Relaxed structures: Ba3Mg2Cu2Sb4

In Ba3Mg2Cu2Sb4, every Sb atom was replaced by As or Bi. Each began in the structure of Ba3Mg2Cu2Sb4, and the atoms and the lattice relaxed within its symmetry.

Ba3Mg2Cu2Sb4 (P-3m1), relaxed in PBEsol (VASP):
{"group": "P-3m1", "cell": {"a": 4.639, "c": 17.433}, "sites": [["Ba", "1a", 0, 0, 0], ["Ba", "2c", 0, 0, 0.265], ["Cu", "2d", "1/3", "2/3", 0.8667], ["Mg", "2d", "1/3", "2/3", 0.4432], ["Sb", "2d", "1/3", "2/3", 0.1324], ["Sb", "2d", "1/3", "2/3", 0.6102]]}

Ba3Mg2Cu2Sb4 (P-3m1), relaxed in vdW-DF3-opt2 (Quantum ESPRESSO, second run):
{"group": "P-3m1", "cell": {"a": 4.665, "c": 17.499}, "sites": [["Ba", "1a", 0, 0, 0], ["Ba", "2c", 0, 0, 0.2652], ["Cu", "2d", "1/3", "2/3", 0.8669], ["Mg", "2d", "1/3", "2/3", 0.4429], ["Sb", "2d", "1/3", "2/3", 0.1325], ["Sb", "2d", "1/3", "2/3", 0.6093]]}

Ba3Mg2Cu2Sb4 (P-3m1), relaxed in PBE0 (VASP):
{"group": "P-3m1", "cell": {"a": 4.69, "c": 17.619}, "sites": [["Ba", "1a", 0, 0, 0], ["Ba", "2c", 0, 0, 0.2663], ["Cu", "2d", "1/3", "2/3", 0.8665], ["Mg", "2d", "1/3", "2/3", 0.4432], ["Sb", "2d", "1/3", "2/3", 0.1331], ["Sb", "2d", "1/3", "2/3", 0.6081]]}

Ba3Mg2Cu2Sb4 (P-3m1), relaxed in HSE06 (VASP):
{"group": "P-3m1", "cell": {"a": 4.695, "c": 17.643}, "sites": [["Ba", "1a", 0, 0, 0], ["Ba", "2c", 0, 0, 0.2664], ["Cu", "2d", "1/3", "2/3", 0.8664], ["Mg", "2d", "1/3", "2/3", 0.4432], ["Sb", "2d", "1/3", "2/3", 0.1331], ["Sb", "2d", "1/3", "2/3", 0.6079]]}

Ba3Mg2Cu2Sb4 (P-3m1), relaxed in LDA (SIESTA):
{"group": "P-3m1", "cell": {"a": 4.6, "c": 17.134}, "sites": [["Ba", "1a", 0, 0, 0], ["Ba", "2c", 0, 0, 0.2635], ["Cu", "2d", "1/3", "2/3", 0.8672], ["Mg", "2d", "1/3", "2/3", 0.4427], ["Sb", "2d", "1/3", "2/3", 0.1316], ["Sb", "2d", "1/3", "2/3", 0.6114]]}

Ba3Mg2Cu2As4 (P-3m1), relaxed in PBEsol (VASP):
{"group": "P-3m1", "cell": {"a": 4.37, "c": 16.718}, "sites": [["As", "2d", "1/3", "2/3", 0.1341], ["As", "2d", "1/3", "2/3", 0.6063], ["Ba", "1a", 0, 0, 0], ["Ba", "2c", 0, 0, 0.2683], ["Cu", "2d", "1/3", "2/3", 0.8655], ["Mg", "2d", "1/3", "2/3", 0.4433]]}

Ba3Mg2Cu2As4 (P-3m1), relaxed in PBE0 (VASP):
{"group": "P-3m1", "cell": {"a": 4.418, "c": 16.862}, "sites": [["As", "2d", "1/3", "2/3", 0.1346], ["As", "2d", "1/3", "2/3", 0.6044], ["Ba", "1a", 0, 0, 0], ["Ba", "2c", 0, 0, 0.2693], ["Cu", "2d", "1/3", "2/3", 0.8651], ["Mg", "2d", "1/3", "2/3", 0.4437]]}

Ba3Mg2Cu2As4 (P-3m1), relaxed in LDA (SIESTA):
{"group": "P-3m1", "cell": {"a": 4.34, "c": 16.492}, "sites": [["As", "2d", "1/3", "2/3", 0.1335], ["As", "2d", "1/3", "2/3", 0.607], ["Ba", "1a", 0, 0, 0], ["Ba", "2c", 0, 0, 0.2672], ["Cu", "2d", "1/3", "2/3", 0.8659], ["Mg", "2d", "1/3", "2/3", 0.4428]]}

Ba3Mg2Cu2Bi4 (P-3m1), relaxed in PBEsol (VASP):
{"group": "P-3m1", "cell": {"a": 4.748, "c": 17.561}, "sites": [["Ba", "1a", 0, 0, 0], ["Ba", "2c", 0, 0, 0.2641], ["Bi", "2d", "1/3", "2/3", 0.1318], ["Bi", "2d", "1/3", "2/3", 0.6124], ["Cu", "2d", "1/3", "2/3", 0.8667], ["Mg", "2d", "1/3", "2/3", 0.4434]]}

Ba3Mg2Cu2Bi4 (P-3m1), relaxed in vdW-DF3-opt2 (Quantum ESPRESSO, second run):
{"group": "P-3m1", "cell": {"a": 4.78, "c": 17.633}, "sites": [["Ba", "1a", 0, 0, 0], ["Ba", "2c", 0, 0, 0.2641], ["Bi", "2d", "1/3", "2/3", 0.1318], ["Bi", "2d", "1/3", "2/3", 0.6118], ["Cu", "2d", "1/3", "2/3", 0.8672], ["Mg", "2d", "1/3", "2/3", 0.443]]}

Ba3Mg2Cu2Bi4 (P-3m1), relaxed in PBE0 (VASP):
{"group": "P-3m1", "cell": {"a": 4.799, "c": 17.793}, "sites": [["Ba", "1a", 0, 0, 0], ["Ba", "2c", 0, 0, 0.2656], ["Bi", "2d", "1/3", "2/3", 0.1327], ["Bi", "2d", "1/3", "2/3", 0.6099], ["Cu", "2d", "1/3", "2/3", 0.8666], ["Mg", "2d", "1/3", "2/3", 0.4435]]}

Ba3Mg2Cu2Bi4 (P-3m1), relaxed in LDA (SIESTA):
{"group": "P-3m1", "cell": {"a": 4.707, "c": 17.211}, "sites": [["Ba", "1a", 0, 0, 0], ["Ba", "2c", 0, 0, 0.2621], ["Bi", "2d", "1/3", "2/3", 0.1307], ["Bi", "2d", "1/3", "2/3", 0.6141], ["Cu", "2d", "1/3", "2/3", 0.8676], ["Mg", "2d", "1/3", "2/3", 0.4426]]}

Ba3Mg2Cu2As4 (P-3m1), held on the lattice of Ba3Mg2Cu2Sb4, relaxed in r2SCAN (VASP):
{"group": "P-3m1", "cell": {"a": 4.683, "c": 17.749}, "sites": [["As", "2d", "1/3", "2/3", 0.1354], ["As", "2d", "1/3", "2/3", 0.6013], ["Ba", "1a", 0, 0, 0], ["Ba", "2c", 0, 0, 0.2704], ["Cu", "2d", "1/3", "2/3", 0.8645], ["Mg", "2d", "1/3", "2/3", 0.445]]}

Ba3Mg2Cu2As4 (P-3m1), held on the lattice of Ba3Mg2Cu2Sb4, relaxed in PBEsol (VASP):
{"group": "P-3m1", "cell": {"a": 4.639, "c": 17.433}, "sites": [["As", "2d", "1/3", "2/3", 0.1347], ["As", "2d", "1/3", "2/3", 0.6038], ["Ba", "1a", 0, 0, 0], ["Ba", "2c", 0, 0, 0.2692], ["Cu", "2d", "1/3", "2/3", 0.8649], ["Mg", "2d", "1/3", "2/3", 0.4438]]}

Ba3Mg2Cu2As4 (P-3m1), held on the lattice of Ba3Mg2Cu2Sb4, relaxed in PBE0 (VASP):
{"group": "P-3m1", "cell": {"a": 4.684, "c": 17.64}, "sites": [["As", "2d", "1/3", "2/3", 0.1354], ["As", "2d", "1/3", "2/3", 0.6018], ["Ba", "1a", 0, 0, 0], ["Ba", "2c", 0, 0, 0.2706], ["Cu", "2d", "1/3", "2/3", 0.8644], ["Mg", "2d", "1/3", "2/3", 0.4448]]}

Ba3Mg2Cu2As4 (P-3m1), held on the lattice of Ba3Mg2Cu2Sb4, relaxed in HSE06 (VASP):
{"group": "P-3m1", "cell": {"a": 4.701, "c": 17.65}, "sites": [["As", "2d", "1/3", "2/3", 0.1355], ["As", "2d", "1/3", "2/3", 0.6016], ["Ba", "1a", 0, 0, 0], ["Ba", "2c", 0, 0, 0.2708], ["Cu", "2d", "1/3", "2/3", 0.8643], ["Mg", "2d", "1/3", "2/3", 0.4449]]}

Ba3Mg2Cu2As4 (P-3m1), held on the lattice of Ba3Mg2Cu2Sb4, relaxed in LDA (SIESTA):
{"group": "P-3m1", "cell": {"a": 4.6, "c": 17.135}, "sites": [["As", "2d", "1/3", "2/3", 0.1336], ["As", "2d", "1/3", "2/3", 0.6054], ["Ba", "1a", 0, 0, 0], ["Ba", "2c", 0, 0, 0.2671], ["Cu", "2d", "1/3", "2/3", 0.8659], ["Mg", "2d", "1/3", "2/3", 0.443]]}
